Relaxed structures from a DFT study of SiMe3(OH) adsorbed on TiN(111), with a full layer of NH in the places of the next N

They can include metastable forms and reference structures, such as a clean host or a free molecule. Learned potentials proposed many of the starting structures, and made any amorphous part.

A slab (C3H22N48O13SiTi48), relaxed in r2SCAN+rVV10 with the first 48 atoms held:
135
Lattice="10.3475 0 0 -5.1737 8.9612 0 0 0 31" pbc="T T F"
O 1.725 0 5
O 6.898 0 5
O -0.862 1.494 5
O 4.311 1.494 5
O 1.725 2.987 5
O 6.898 2.987 5
O -0.862 4.481 5
O 4.311 4.481 5
O -3.449 5.974 5
O 1.725 5.974 5
O -0.862 7.468 5
O 4.311 7.468 5
Ti 3.449 0 5.95
Ti 8.623 0 5.95
Ti 0.862 1.494 5.95
Ti 6.036 1.494 5.95
Ti -1.725 2.987 5.95
Ti 3.449 2.987 5.95
Ti 0.862 4.481 5.95
Ti 6.036 4.481 5.95
Ti -1.725 5.974 5.95
Ti 3.449 5.974 5.95
Ti -4.311 7.468 5.95
Ti 0.862 7.468 5.95
N 0 0 7.17
N 5.174 0 7.17
N 2.587 1.494 7.17
N 7.761 1.494 7.17
N 0 2.987 7.17
N 5.174 2.987 7.17
N -2.587 4.481 7.17
N 2.587 4.481 7.17
N 0 5.974 7.17
N 5.174 5.974 7.17
N -2.587 7.468 7.17
N 2.587 7.468 7.17
Ti 1.725 0 8.389
Ti 6.898 0 8.389
Ti -0.862 1.494 8.389
Ti 4.311 1.494 8.389
Ti 1.725 2.987 8.389
Ti 6.898 2.987 8.389
Ti -0.862 4.481 8.389
Ti 4.311 4.481 8.389
Ti -3.449 5.974 8.389
Ti 1.725 5.974 8.389
Ti -0.862 7.468 8.389
Ti 4.311 7.468 8.389
N 3.448 0 9.611
N 8.624 0 9.611
N 0.863 1.492 9.611
N 6.036 1.494 9.609
N -1.724 2.987 9.609
N 3.449 2.987 9.61
N 0.863 4.481 9.609
N 6.036 4.482 9.611
N -1.726 5.975 9.611
N 3.45 5.975 9.611
N -4.311 7.468 9.613
N 0.862 7.468 9.609
Ti 0.002 0 10.843
Ti 5.178 0.001 10.831
Ti 2.587 1.493 10.839
Ti 7.76 1.497 10.829
Ti -0.002 2.991 10.831
Ti 5.173 2.987 10.832
Ti -2.586 4.48 10.834
Ti 2.587 4.48 10.832
Ti 0.003 5.976 10.829
Ti 5.174 5.975 10.842
Ti -2.589 7.47 10.843
Ti 2.586 7.468 10.834
N 6.897 0.001 12.048
N -0.862 1.496 12.047
N 4.313 1.494 12.049
N 1.724 2.989 12.049
N 6.899 2.987 12.05
N -0.861 4.48 12.048
N -0.86 7.469 12.047
N 4.312 4.481 12.05
N 1.724 5.974 12.05
N 6.895 5.976 12.057
N 4.315 7.466 12.057
N -3.451 8.959 12.064
Ti 3.451 0.013 13.284
Ti 8.616 -0.001 13.269
Ti 0.872 1.501 13.284
Ti 6.036 1.496 13.283
Ti -1.717 2.979 13.283
Ti 3.458 3.002 13.279
Ti 0.864 4.482 13.283
Ti 6.046 4.484 13.286
Ti -1.722 5.968 13.27
Ti 3.447 5.984 13.286
Ti -4.308 7.474 13.322
Ti 0.852 7.471 13.283
N -0.003 0.008 14.361
N 5.172 0 14.358
N 2.593 1.504 14.353
N 7.764 1.49 14.355
N 0.001 2.986 14.358
N 5.176 2.989 14.356
N -2.583 4.478 14.351
N 2.588 4.483 14.356
N -0.005 5.976 14.355
N 5.172 5.971 14.361
N -2.579 7.469 14.361
N 2.582 7.47 14.351
H 5.148 0 15.373
H 10.158 0.103 15.354
H 7.742 1.479 15.37
H 2.634 1.575 15.365
H 0.013 2.965 15.373
H 5.169 2.972 15.371
H -2.544 4.427 15.364
H 2.576 4.469 15.371
H 5.13 5.898 15.371
H -0.004 5.951 15.37
H -2.405 7.356 15.354
H 2.518 7.479 15.363
H -3.501 8.874 15.991
H 6.873 5.859 16.676
H 4.221 7.387 16.672
O 1.757 0.062 16.945
C -3.278 6.222 17.689
C 4.434 7.743 17.685
H -2.193 6.27 17.821
H 3.933 8.707 17.812
Si -4.069 7.896 17.962
H 6.681 5.479 18.39
H 3.983 7.037 18.388
C -3.71 8.522 19.675
H 1.012 0.543 19.833
H -2.635 8.621 19.837
H -4.103 7.847 20.438

A slab (C3H22N48O13SiTi48), relaxed in r2SCAN+rVV10 with the first 48 atoms held:
135
Lattice="10.3475 0 0 -5.1737 8.9612 0 0 0 31" pbc="T T F"
O 1.725 0 5
O 6.898 0 5
O -0.862 1.494 5
O 4.311 1.494 5
O 1.725 2.987 5
O 6.898 2.987 5
O -0.862 4.481 5
O 4.311 4.481 5
O -3.449 5.974 5
O 1.725 5.974 5
O -0.862 7.468 5
O 4.311 7.468 5
Ti 3.449 0 5.95
Ti 8.623 0 5.95
Ti 0.862 1.494 5.95
Ti 6.036 1.494 5.95
Ti -1.725 2.987 5.95
Ti 3.449 2.987 5.95
Ti 0.862 4.481 5.95
Ti 6.036 4.481 5.95
Ti -1.725 5.974 5.95
Ti 3.449 5.974 5.95
Ti -4.311 7.468 5.95
Ti 0.862 7.468 5.95
N 0 0 7.17
N 5.174 0 7.17
N 2.587 1.494 7.17
N 7.761 1.494 7.17
N 0 2.987 7.17
N 5.174 2.987 7.17
N -2.587 4.481 7.17
N 2.587 4.481 7.17
N 0 5.974 7.17
N 5.174 5.974 7.17
N -2.587 7.468 7.17
N 2.587 7.468 7.17
Ti 1.725 0 8.389
Ti 6.898 0 8.389
Ti -0.862 1.494 8.389
Ti 4.311 1.494 8.389
Ti 1.725 2.987 8.389
Ti 6.898 2.987 8.389
Ti -0.862 4.481 8.389
Ti 4.311 4.481 8.389
Ti -3.449 5.974 8.389
Ti 1.725 5.974 8.389
Ti -0.862 7.468 8.389
Ti 4.311 7.468 8.389
N 8.623 0 9.609
N 0.863 1.494 9.609
N 6.036 1.493 9.61
N -1.725 2.989 9.611
N 3.45 2.987 9.609
N 0.862 4.481 9.611
N 6.037 4.481 9.611
N -1.724 5.974 9.613
N 3.449 5.974 9.609
N -4.31 7.467 9.611
N 0.861 7.467 9.611
N -1.724 8.96 9.611
Ti 0 0.003 10.829
Ti 5.174 0 10.839
Ti 2.585 1.498 10.831
Ti 7.76 1.493 10.832
Ti 0.001 2.986 10.833
Ti 5.174 2.986 10.832
Ti -2.586 4.481 10.842
Ti 2.59 4.482 10.829
Ti -0.002 5.976 10.843
Ti 5.173 5.975 10.834
Ti -2.584 7.467 10.843
Ti 2.592 7.468 10.831
N 1.725 0.002 12.047
N 6.9 0 12.049
N -0.862 1.493 12.05
N 4.311 1.495 12.049
N 1.726 2.986 12.048
N 1.727 5.975 12.047
N 4.31 7.468 12.048
N 6.899 2.987 12.05
N -0.865 4.482 12.057
N 4.311 4.481 12.05
N -3.446 5.973 12.057
N -0.863 7.465 12.064
Ti 3.459 0.007 13.284
Ti 8.623 0.002 13.283
Ti 0.87 1.485 13.282
Ti 6.045 1.508 13.279
Ti -1.714 2.99 13.286
Ti 3.452 2.988 13.283
Ti 0.865 4.474 13.268
Ti 6.034 4.49 13.286
Ti -1.721 5.98 13.322
Ti 3.439 5.976 13.283
Ti 0.864 7.48 13.284
Ti 6.03 7.467 13.27
N 5.18 0.01 14.353
N 2.588 1.492 14.358
N 7.763 1.495 14.356
N 0.005 2.984 14.351
N 5.175 2.989 14.356
N 2.582 4.482 14.355
N 7.759 4.477 14.361
N 0.008 5.975 14.361
N 5.169 5.976 14.352
N -2.589 7.475 14.361
N 2.585 7.468 14.358
N -5.17 8.957 14.355
H 5.22 0.081 15.365
H 2.6 1.471 15.373
H 7.756 1.477 15.371
H 0.046 2.931 15.363
H 5.163 2.975 15.371
H 7.718 4.403 15.371
H 2.583 4.456 15.37
H 0.187 5.855 15.352
H 5.108 5.984 15.364
H 2.561 7.468 15.373
H -2.769 7.569 15.355
H 5.156 8.946 15.37
H -0.901 7.369 15.989
H -0.875 4.351 16.669
H 6.822 5.885 16.679
O -0.82 7.52 16.944
C -0.665 4.717 17.679
C -3.306 6.228 17.694
H 0.421 4.77 17.795
H -3.811 7.188 17.837
Si -1.461 6.387 17.96
H -1.04 3.973 18.387
H 6.598 5.511 18.391
C -1.094 7.011 19.674
H -0.017 7.104 19.831
H -1.539 7.995 19.832
H -1.488 6.337 20.438

A slab (C3H22N48O13SiTi48), relaxed in r2SCAN+rVV10 with the first 48 atoms held:
135
Lattice="10.3475 0 0 -5.1737 8.9612 0 0 0 31" pbc="T T F"
O 1.725 0 5
O 6.898 0 5
O -0.862 1.494 5
O 4.311 1.494 5
O 1.725 2.987 5
O 6.898 2.987 5
O -0.862 4.481 5
O 4.311 4.481 5
O -3.449 5.974 5
O 1.725 5.974 5
O -0.862 7.468 5
O 4.311 7.468 5
Ti 3.449 0 5.95
Ti 8.623 0 5.95
Ti 0.862 1.494 5.95
Ti 6.036 1.494 5.95
Ti -1.725 2.987 5.95
Ti 3.449 2.987 5.95
Ti 0.862 4.481 5.95
Ti 6.036 4.481 5.95
Ti -1.725 5.974 5.95
Ti 3.449 5.974 5.95
Ti -4.311 7.468 5.95
Ti 0.862 7.468 5.95
N 0 0 7.17
N 5.174 0 7.17
N 2.587 1.494 7.17
N 7.761 1.494 7.17
N 0 2.987 7.17
N 5.174 2.987 7.17
N -2.587 4.481 7.17
N 2.587 4.481 7.17
N 0 5.974 7.17
N 5.174 5.974 7.17
N -2.587 7.468 7.17
N 2.587 7.468 7.17
Ti 1.725 0 8.389
Ti 6.898 0 8.389
Ti -0.862 1.494 8.389
Ti 4.311 1.494 8.389
Ti 1.725 2.987 8.389
Ti 6.898 2.987 8.389
Ti -0.862 4.481 8.389
Ti 4.311 4.481 8.389
Ti -3.449 5.974 8.389
Ti 1.725 5.974 8.389
Ti -0.862 7.468 8.389
Ti 4.311 7.468 8.389
N 3.449 0 9.611
N 8.623 0 9.611
N 0.862 1.493 9.611
N 6.036 1.494 9.61
N -1.725 2.988 9.61
N 3.449 2.987 9.61
N 0.863 4.481 9.61
N 6.036 4.481 9.612
N -1.725 5.975 9.611
N 3.45 5.975 9.612
N -4.312 7.467 9.612
N 0.863 7.468 9.61
Ti 0 -0.001 10.838
Ti 5.175 0.001 10.831
Ti 2.587 1.494 10.835
Ti 7.76 1.497 10.832
Ti -0.001 2.989 10.831
Ti 5.172 2.986 10.833
Ti -2.587 4.482 10.838
Ti 2.587 4.479 10.833
Ti 0.003 5.976 10.832
Ti 5.175 5.976 10.841
Ti -2.588 7.468 10.838
Ti 2.588 7.469 10.838
N 6.898 0.001 12.05
N -0.863 1.495 12.048
N 4.311 1.495 12.05
N 1.725 2.988 12.049
N -0.862 4.481 12.05
N -0.861 7.468 12.048
N 6.899 2.987 12.051
N 4.311 4.479 12.05
N -3.45 5.977 12.058
N 1.724 5.975 12.051
N 4.314 7.468 12.058
N -3.451 8.959 12.055
Ti 3.451 0.01 13.278
Ti 8.625 0 13.281
Ti 0.87 1.5 13.277
Ti 6.041 1.496 13.281
Ti -1.718 2.986 13.286
Ti 3.454 2.995 13.288
Ti 0.862 4.486 13.281
Ti 6.044 4.48 13.281
Ti -1.726 5.976 13.282
Ti 3.444 5.981 13.281
Ti -4.309 7.473 13.309
Ti 0.857 7.473 13.286
N 0 0.006 14.362
N 5.172 0.002 14.356
N 2.589 1.498 14.353
N 7.764 1.492 14.356
N 0.002 2.987 14.356
N 5.176 2.99 14.358
N -2.583 4.478 14.351
N 2.588 4.484 14.358
N -0.003 5.976 14.356
N 5.173 5.974 14.361
N -2.582 7.471 14.362
N 2.582 7.47 14.351
H -0.052 0.124 15.368
H 2.565 1.456 15.367
H 7.752 1.488 15.37
H 5.158 2.932 15.37
H 0.002 2.976 15.37
H 2.547 4.439 15.37
H -2.567 4.473 15.366
H 5.073 5.8 15.354
H -0.001 5.964 15.37
H -2.457 7.485 15.369
H 2.57 7.481 15.365
H -0.011 8.958 15.37
H -4.314 7.477 16.101
H 6.079 4.461 16.815
H 3.4 6.005 16.814
O -4.22 7.634 17.052
C 6.272 4.843 17.822
C 3.634 6.367 17.82
H 3.141 7.335 17.947
H 7.356 4.899 17.952
Si 5.48 6.518 18.084
H 5.888 4.105 18.532
H 3.186 5.668 18.533
C 5.849 7.16 19.79
H -3.422 7.261 19.942
H 5.398 8.143 19.941
H 5.462 6.49 20.561

A slab (C3H22N48O13SiTi48), relaxed in rev-vdW-DF2 with the first 48 atoms held:
135
Lattice="10.362 0 0 -5.181 8.9737 0 0 0 31.0434" pbc="T T F"
O 1.727 0 5.007
O 6.908 0 5.007
O -0.863 1.496 5.007
O 4.317 1.496 5.007
O 1.727 2.991 5.007
O 6.908 2.991 5.007
O -0.863 4.487 5.007
O 4.317 4.487 5.007
O -3.454 5.982 5.007
O 1.727 5.982 5.007
O -0.863 7.479 5.007
O 4.317 7.479 5.007
Ti 3.454 0 5.958
Ti 8.635 0 5.958
Ti 0.863 1.496 5.958
Ti 6.045 1.496 5.958
Ti -1.727 2.991 5.958
Ti 3.454 2.991 5.958
Ti 0.863 4.487 5.958
Ti 6.045 4.487 5.958
Ti -1.727 5.982 5.958
Ti 3.454 5.982 5.958
Ti -4.317 7.479 5.958
Ti 0.863 7.479 5.958
N 0 0 7.18
N 5.181 0 7.18
N 2.591 1.496 7.18
N 7.772 1.496 7.18
N 0 2.991 7.18
N 5.181 2.991 7.18
N -2.591 4.487 7.18
N 2.591 4.487 7.18
N 0 5.982 7.18
N 5.181 5.982 7.18
N -2.591 7.479 7.18
N 2.591 7.479 7.18
Ti 1.727 0 8.401
Ti 6.908 0 8.401
Ti -0.863 1.496 8.401
Ti 4.317 1.496 8.401
Ti 1.727 2.991 8.401
Ti 6.908 2.991 8.401
Ti -0.863 4.487 8.401
Ti 4.317 4.487 8.401
Ti -3.454 5.982 8.401
Ti 1.727 5.982 8.401
Ti -0.863 7.479 8.401
Ti 4.317 7.479 8.401
N 3.453 0 9.625
N 8.636 0 9.624
N 0.864 1.495 9.625
N 6.044 1.496 9.623
N -1.727 2.992 9.622
N 3.454 2.991 9.623
N 0.864 4.487 9.622
N 6.044 4.489 9.624
N -1.728 5.984 9.624
N 3.455 5.984 9.624
N -4.317 7.479 9.626
N 0.864 7.479 9.622
Ti 5.186 0.001 10.847
Ti 7.771 1.499 10.845
Ti -0.002 2.996 10.847
Ti 5.181 2.992 10.848
Ti -2.589 4.487 10.849
Ti 2.591 4.487 10.848
Ti 0.004 5.984 10.845
Ti 2.59 7.479 10.849
Ti 0.003 0 10.858
Ti 2.591 1.496 10.855
Ti 5.182 5.984 10.857
Ti -2.592 7.48 10.858
N 6.907 0.001 12.064
N -0.863 1.498 12.063
N 4.319 1.497 12.065
N 1.727 2.993 12.065
N 6.909 2.991 12.066
N -0.862 4.486 12.064
N 4.318 4.488 12.067
N 1.727 5.983 12.066
N 6.905 5.985 12.073
N -0.862 7.48 12.063
N 4.321 7.477 12.073
N -3.455 8.972 12.08
Ti 3.455 0.012 13.299
Ti 0.873 1.502 13.299
Ti 6.044 1.498 13.298
Ti -1.72 2.983 13.298
Ti 3.462 3.005 13.294
Ti 0.866 4.487 13.298
Ti 6.054 4.489 13.301
Ti -1.724 5.975 13.283
Ti 3.451 5.991 13.301
Ti -4.314 7.485 13.339
Ti 0.853 7.48 13.299
Ti 3.446 8.973 13.284
N -0.003 0.006 14.387
N 5.179 0 14.384
N 2.597 1.506 14.377
N 7.775 1.492 14.381
N 0.001 2.989 14.384
N 5.183 2.993 14.382
N -2.586 4.484 14.376
N 2.591 4.49 14.382
N -0.006 5.984 14.381
N 5.18 5.98 14.387
N -2.583 7.479 14.387
N 2.586 7.48 14.377
H 5.158 0.002 15.409
H 10.171 0.103 15.388
H 7.753 1.484 15.405
H 2.632 1.568 15.399
H 0.013 2.972 15.408
H 5.176 2.977 15.406
H -2.551 4.44 15.398
H 2.58 4.476 15.406
H 5.141 5.915 15.408
H -0.001 5.96 15.405
H -2.401 7.362 15.387
H 2.534 7.487 15.399
H -3.521 8.85 16.052
H 6.887 5.828 16.801
H 4.213 7.371 16.828
O 1.76 0.05 17.011
C -3.251 6.218 17.808
C 4.454 7.737 17.839
H -2.156 6.275 17.912
H 3.949 8.706 17.977
Si -4.048 7.902 18.07
H 6.741 5.484 18.541
H 4.023 7.026 18.563
C -3.646 8.567 19.769
H 1.08 0.584 19.92
H -2.559 8.673 19.901
H -4.02 7.899 20.56

A slab (C3H22N48O13SiTi48), relaxed in vdW-DF2 with the first 48 atoms held:
135
Lattice="10.6041 0 0 -5.3021 9.1834 0 0 0 31.7688" pbc="T T F"
O 1.768 0 5.124
O 7.069 0 5.124
O -0.883 1.531 5.124
O 4.418 1.531 5.124
O 1.768 3.061 5.124
O 7.069 3.061 5.124
O -0.883 4.592 5.124
O 4.418 4.592 5.124
O -3.535 6.122 5.124
O 1.768 6.122 5.124
O -0.883 7.653 5.124
O 4.418 7.653 5.124
Ti 3.534 0 6.098
Ti 8.837 0 6.098
Ti 0.883 1.531 6.098
Ti 6.186 1.531 6.098
Ti -1.768 3.061 6.098
Ti 3.534 3.061 6.098
Ti 0.883 4.592 6.098
Ti 6.186 4.592 6.098
Ti -1.768 6.122 6.098
Ti 3.534 6.122 6.098
Ti -4.418 7.653 6.098
Ti 0.883 7.653 6.098
N 0 0 7.348
N 5.302 0 7.348
N 2.651 1.531 7.348
N 7.953 1.531 7.348
N 0 3.061 7.348
N 5.302 3.061 7.348
N -2.651 4.592 7.348
N 2.651 4.592 7.348
N 0 6.122 7.348
N 5.302 6.122 7.348
N -2.651 7.653 7.348
N 2.651 7.653 7.348
Ti 1.768 0 8.597
Ti 7.069 0 8.597
Ti -0.883 1.531 8.597
Ti 4.418 1.531 8.597
Ti 1.768 3.061 8.597
Ti 7.069 3.061 8.597
Ti -0.883 4.592 8.597
Ti 4.418 4.592 8.597
Ti -3.535 6.122 8.597
Ti 1.768 6.122 8.597
Ti -0.883 7.653 8.597
Ti 4.418 7.653 8.597
N 3.534 0 9.848
N 8.838 0 9.848
N 0.884 1.53 9.848
N 6.186 1.531 9.847
N -1.767 3.062 9.846
N 3.535 3.061 9.847
N 0.884 4.592 9.847
N 6.185 4.593 9.848
N -1.768 6.123 9.848
N 3.536 6.123 9.848
N -4.418 7.654 9.85
N 0.884 7.654 9.846
Ti 0.003 0 11.11
Ti 5.308 0.001 11.1
Ti 2.651 1.531 11.107
Ti 7.953 1.535 11.098
Ti -0.003 3.066 11.1
Ti 5.301 3.062 11.1
Ti -2.65 4.591 11.101
Ti 2.651 4.591 11.1
Ti 0.004 6.125 11.098
Ti 5.303 6.124 11.109
Ti -2.653 7.655 11.11
Ti 2.65 7.654 11.101
N 7.068 0.001 12.343
N -0.884 1.534 12.342
N 4.42 1.531 12.344
N 1.767 3.063 12.344
N 7.07 3.061 12.345
N -0.882 4.591 12.343
N 4.418 4.592 12.345
N 1.767 6.123 12.345
N 7.067 6.124 12.35
N -0.881 7.654 12.342
N 4.421 7.652 12.35
N -3.535 9.182 12.358
Ti 3.535 0.011 13.615
Ti 8.829 -0.001 13.597
Ti 0.893 1.536 13.615
Ti 6.185 1.534 13.614
Ti -1.762 3.054 13.617
Ti 3.543 3.075 13.61
Ti 0.886 4.593 13.614
Ti 6.195 4.595 13.614
Ti -1.764 6.115 13.597
Ti 3.533 6.132 13.614
Ti -4.415 7.659 13.648
Ti 0.874 7.654 13.617
N 5.3 0 14.697
N 10.599 0.005 14.698
N 2.656 1.54 14.694
N 7.955 1.528 14.694
N 0.001 3.059 14.697
N 5.303 3.063 14.695
N -2.648 4.589 14.691
N 2.652 4.594 14.695
N -0.004 6.123 14.694
N 5.301 6.12 14.7
N -2.644 7.651 14.698
N 2.647 7.655 14.691
H 5.289 0.003 15.717
H 10.452 0.079 15.702
H 7.944 1.518 15.714
H 2.693 1.603 15.71
H 0.009 3.051 15.717
H 5.3 3.053 15.714
H -2.628 4.568 15.709
H 2.645 4.586 15.714
H -0.006 6.108 15.714
H 5.27 6.067 15.717
H -2.507 7.561 15.702
H 2.619 7.661 15.709
H -3.586 9.094 16.556
H 7.029 6.007 17.246
H 4.341 7.559 17.247
O 1.794 0.044 17.515
C -3.369 6.382 18.253
C 4.563 7.924 18.254
H -2.282 6.436 18.373
H 4.067 8.892 18.376
Si -4.174 8.072 18.538
H 6.858 5.641 18.965
H 4.111 7.225 18.966
C -3.808 8.705 20.272
H 1.041 0.503 20.433
H -2.731 8.804 20.432
H -4.2 8.025 21.033
